Relaxed structures: P21/c Pt5Se4(001) on Fm-3m Cu(111)

3 cells of Pt5Se4(001) on 17 of Cu(111), with [100] along [2-31]; the film is strained by +2.8% and −0.7% in the plane and −1.0% along its normal. The learned potential PET-MAD placed the film on the substrate, for up to three pairs of terminations. DFT then relaxed up to 6 Å on each side of the interface, with the rest of the substrate held and the rest of the film rigid, and the same atoms of each slab alone.

The interface (102 Cu, 45 Pt and 36 Se atoms), relaxed in r2SCAN+rVV10:
183
Lattice="-1.262 6.5574 0 -13.8817 -2.1858 0 0 0 40.32" pbc="T T F"
Cu -12.619 -1.462 6.885
Cu -10.095 -1.462 6.885
Cu -13.881 0.724 6.885
Cu -11.357 0.724 6.885
Cu -8.833 0.724 6.885
Cu -6.309 0.724 6.885
Cu -3.785 0.724 6.885
Cu -1.261 0.724 6.885
Cu -12.619 2.91 6.885
Cu -10.095 2.91 6.885
Cu -7.571 2.909 6.885
Cu -5.047 2.91 6.885
Cu -2.523 2.909 6.885
Cu -8.833 5.095 6.885
Cu -6.309 5.095 6.885
Cu -3.785 5.095 6.885
Cu -1.261 5.095 6.885
Cu -13.882 -0.734 8.913
Cu -11.358 -0.734 8.913
Cu -8.834 -0.734 8.913
Cu -6.31 -0.734 8.913
Cu -12.62 1.452 8.913
Cu -10.096 1.452 8.913
Cu -7.572 1.452 8.913
Cu -5.048 1.452 8.913
Cu -2.524 1.452 8.913
Cu -13.882 3.638 8.913
Cu -11.358 3.638 8.913
Cu -8.834 3.638 8.913
Cu -6.31 3.638 8.913
Cu -3.786 3.638 8.913
Cu -1.262 3.638 8.913
Cu -5.048 5.824 8.913
Cu -2.524 5.824 8.913
Cu -13.877 -2.184 10.945
Cu -12.615 0.002 10.945
Cu -10.091 0.002 10.945
Cu -7.567 0.002 10.945
Cu -5.043 0.002 10.945
Cu -2.519 0.002 10.945
Cu -13.877 2.188 10.945
Cu -11.353 2.188 10.945
Cu -8.829 2.188 10.945
Cu -6.305 2.188 10.945
Cu -3.781 2.188 10.945
Cu -1.257 2.188 10.945
Cu -12.615 4.374 10.945
Cu -10.091 4.374 10.945
Cu -7.567 4.374 10.945
Cu -5.043 4.374 10.945
Cu -2.519 4.374 10.945
Cu -12.626 -1.465 12.983
Cu -10.09 -1.46 12.976
Cu -13.878 0.738 12.993
Cu -11.359 0.736 12.978
Cu -8.829 0.736 12.993
Cu -6.317 0.724 12.995
Cu -3.796 0.732 12.983
Cu -1.264 0.726 12.981
Cu -12.617 2.924 13.003
Cu -10.09 2.926 13
Cu -7.569 2.915 13.015
Cu -5.051 2.929 13.007
Cu -2.527 2.921 12.983
Cu -8.825 5.09 12.995
Cu -6.313 5.098 12.996
Cu -3.78 5.107 12.993
Cu -1.263 5.109 12.995
Cu -11.37 -0.751 14.982
Cu -13.887 -0.735 15.005
Cu -8.817 -0.737 15.001
Cu -2.533 1.447 15
Cu -12.61 1.469 15.04
Cu -10.101 1.467 15.013
Cu -5.063 1.46 15.019
Cu -3.769 3.66 15.043
Cu -1.268 3.655 15.024
Cu -5.047 5.823 15.015
Cu -6.317 -0.756 15.056
Cu -7.564 1.449 15.067
Cu -13.894 3.632 15.066
Cu -8.822 3.632 15.087
Cu -6.319 3.648 15.091
Cu -11.354 3.652 15.065
Cu -2.515 5.83 15.076
Cu -10.139 -0.059 16.934
Cu -12.601 0.011 17.002
Cu -5.071 -0.026 17.012
Cu -3.777 2.212 17.009
Cu -1.297 2.173 16.981
Cu -7.576 -0.002 17.096
Cu -2.527 0.014 17.066
Cu -0.006 0.036 17.125
Cu -13.877 2.149 17.095
Cu -8.837 2.142 17.098
Cu -11.347 2.18 17.104
Cu -6.29 2.172 17.121
Cu -12.621 4.34 17.088
Cu -10.093 4.366 17.083
Cu -5.027 4.386 17.068
Cu -2.507 4.386 17.149
Cu -7.568 4.34 17.222
Pt -13.936 -0.221 19.168
Pt -9.259 0.501 19.167
Pt -4.705 1.255 19.171
Se -12.179 -1.917 19.328
Se -8.77 5.333 19.297
Se -2.946 -0.439 19.356
Se -1.803 3.678 19.439
Se -11.028 2.169 19.493
Se -6.457 2.964 19.466
Pt -10.618 -0.826 20.987
Pt -6.002 -0.098 21.002
Pt -1.376 0.625 20.997
Pt -12.548 1.062 21.043
Pt -7.922 1.814 21.046
Pt -3.292 2.534 21.027
Pt -14.484 3.013 20.989
Pt -9.859 3.739 21
Pt -5.233 4.474 20.998
Se -4.832 1.41 22.544
Se -12.934 4.141 22.546
Se -14.095 -0.057 22.55
Se -9.458 0.671 22.552
Se -8.309 4.871 22.553
Se -3.68 5.597 22.558
Pt -11.184 2.42 22.888
Pt -6.555 3.156 22.887
Pt -1.931 3.882 22.879
Pt -12.872 -1.222 24.532
Pt -8.244 -0.493 24.532
Pt -3.617 0.236 24.532
Se -10.507 3.868 24.846
Se -5.88 4.596 24.846
Se -1.253 5.325 24.846
Se -11.881 0.969 24.935
Se -7.254 1.697 24.935
Se -2.627 2.426 24.935
Pt -10.005 0.341 26.408
Pt -5.378 1.069 26.408
Pt -0.751 1.798 26.408
Pt -13.52 2.026 26.43
Pt -8.892 2.755 26.43
Pt -4.265 3.483 26.43
Pt -12.391 4.487 26.37
Pt -7.764 5.216 26.37
Pt -3.137 5.944 26.37
Se -12.76 -1.014 27.878
Se -8.133 -0.286 27.878
Se -3.505 0.443 27.878
Se -10.776 3.376 27.956
Se -6.149 4.104 27.956
Se -1.522 4.833 27.956
Pt -11.78 1.181 28.276
Pt -7.152 1.909 28.276
Pt -2.525 2.638 28.276
Pt -14.718 4.088 29.938
Pt -10.09 4.817 29.938
Pt -5.463 5.545 29.938
Se -10.556 0.016 30.242
Se -5.929 0.745 30.242
Se -1.302 1.473 30.242
Se -12.95 2.389 30.25
Se -8.323 3.117 30.25
Se -3.695 3.846 30.25
Pt -12.14 -1.157 31.772
Pt -7.513 -0.429 31.772
Pt -2.886 0.3 31.772
Pt -14.001 0.829 31.799
Pt -9.374 1.557 31.799
Pt -4.747 2.286 31.799
Pt -11.415 3.502 31.844
Pt -6.788 4.231 31.844
Pt -2.161 4.96 31.844
Se -14.899 4.311 33.394
Se -10.272 5.04 33.394
Se -5.645 5.769 33.394
Pt -10.751 0.204 33.481
Pt -6.124 0.933 33.481
Pt -1.497 1.661 33.481
Se -12.499 1.899 33.488
Se -7.871 2.627 33.488
Se -3.244 3.356 33.488

The strained slab of P21/c Pt5Se4(001) alone (45 Pt and 36 Se atoms), relaxed in r2SCAN+rVV10:
81
Lattice="-1.262 6.5574 0 -13.8817 -2.1858 0 0 0 28" pbc="T T F"
Pt -13.896 -0.267 6.891
Pt -9.269 0.461 6.89
Pt -4.642 1.19 6.89
Se -13.41 4.612 6.928
Se -8.783 5.34 6.928
Se -4.155 6.069 6.928
Se -11.007 2.164 7.027
Se -6.38 2.893 7.027
Se -1.752 3.621 7.027
Pt -10.632 -0.878 8.606
Pt -6.004 -0.149 8.605
Pt -1.377 0.579 8.606
Pt -12.508 1.081 8.634
Pt -7.881 1.809 8.634
Pt -3.254 2.538 8.634
Pt -14.491 2.99 8.561
Pt -9.864 3.719 8.561
Pt -5.236 4.447 8.56
Se -12.946 4.117 10.134
Se -8.319 4.846 10.134
Se -3.692 5.574 10.134
Se -14.081 -0.064 10.155
Se -9.454 0.665 10.155
Se -4.826 1.393 10.155
Pt -11.18 2.418 10.474
Pt -6.552 3.147 10.473
Pt -1.925 3.875 10.474
Pt -12.866 -1.228 12.127
Pt -8.238 -0.499 12.127
Pt -3.611 0.229 12.127
Se -10.501 3.861 12.442
Se -5.874 4.59 12.442
Se -1.247 5.318 12.442
Se -11.875 0.962 12.531
Se -7.248 1.691 12.531
Se -2.621 2.42 12.531
Pt -9.999 0.334 14.004
Pt -5.372 1.063 14.004
Pt -0.745 1.792 14.004
Pt -13.514 2.02 14.026
Pt -8.886 2.748 14.026
Pt -4.259 3.477 14.026
Pt -12.386 4.481 13.966
Pt -7.758 5.209 13.966
Pt -3.131 5.938 13.966
Se -12.754 -1.021 15.474
Se -8.127 -0.292 15.474
Se -3.499 0.436 15.474
Se -10.77 3.369 15.552
Se -6.143 4.098 15.552
Se -1.516 4.827 15.552
Pt -11.774 1.174 15.871
Pt -7.146 1.903 15.871
Pt -2.519 2.631 15.871
Pt -14.712 4.082 17.534
Pt -10.084 4.81 17.534
Pt -5.457 5.539 17.534
Se -10.55 0.01 17.837
Se -5.923 0.738 17.837
Se -1.296 1.467 17.837
Se -12.944 2.382 17.846
Se -8.317 3.111 17.846
Se -3.689 3.84 17.846
Pt -12.134 -1.164 19.368
Pt -7.507 -0.435 19.368
Pt -2.88 0.294 19.368
Pt -13.995 0.822 19.395
Pt -9.368 1.551 19.395
Pt -4.741 2.279 19.395
Pt -11.409 3.496 19.439
Pt -6.782 4.225 19.439
Pt -2.155 4.953 19.439
Se -14.893 4.305 20.989
Se -10.266 5.034 20.989
Se -5.639 5.762 20.989
Pt -10.745 0.198 21.076
Pt -6.118 0.926 21.076
Pt -1.491 1.655 21.076
Se -12.493 1.892 21.084
Se -7.865 2.621 21.084
Se -3.238 3.349 21.084
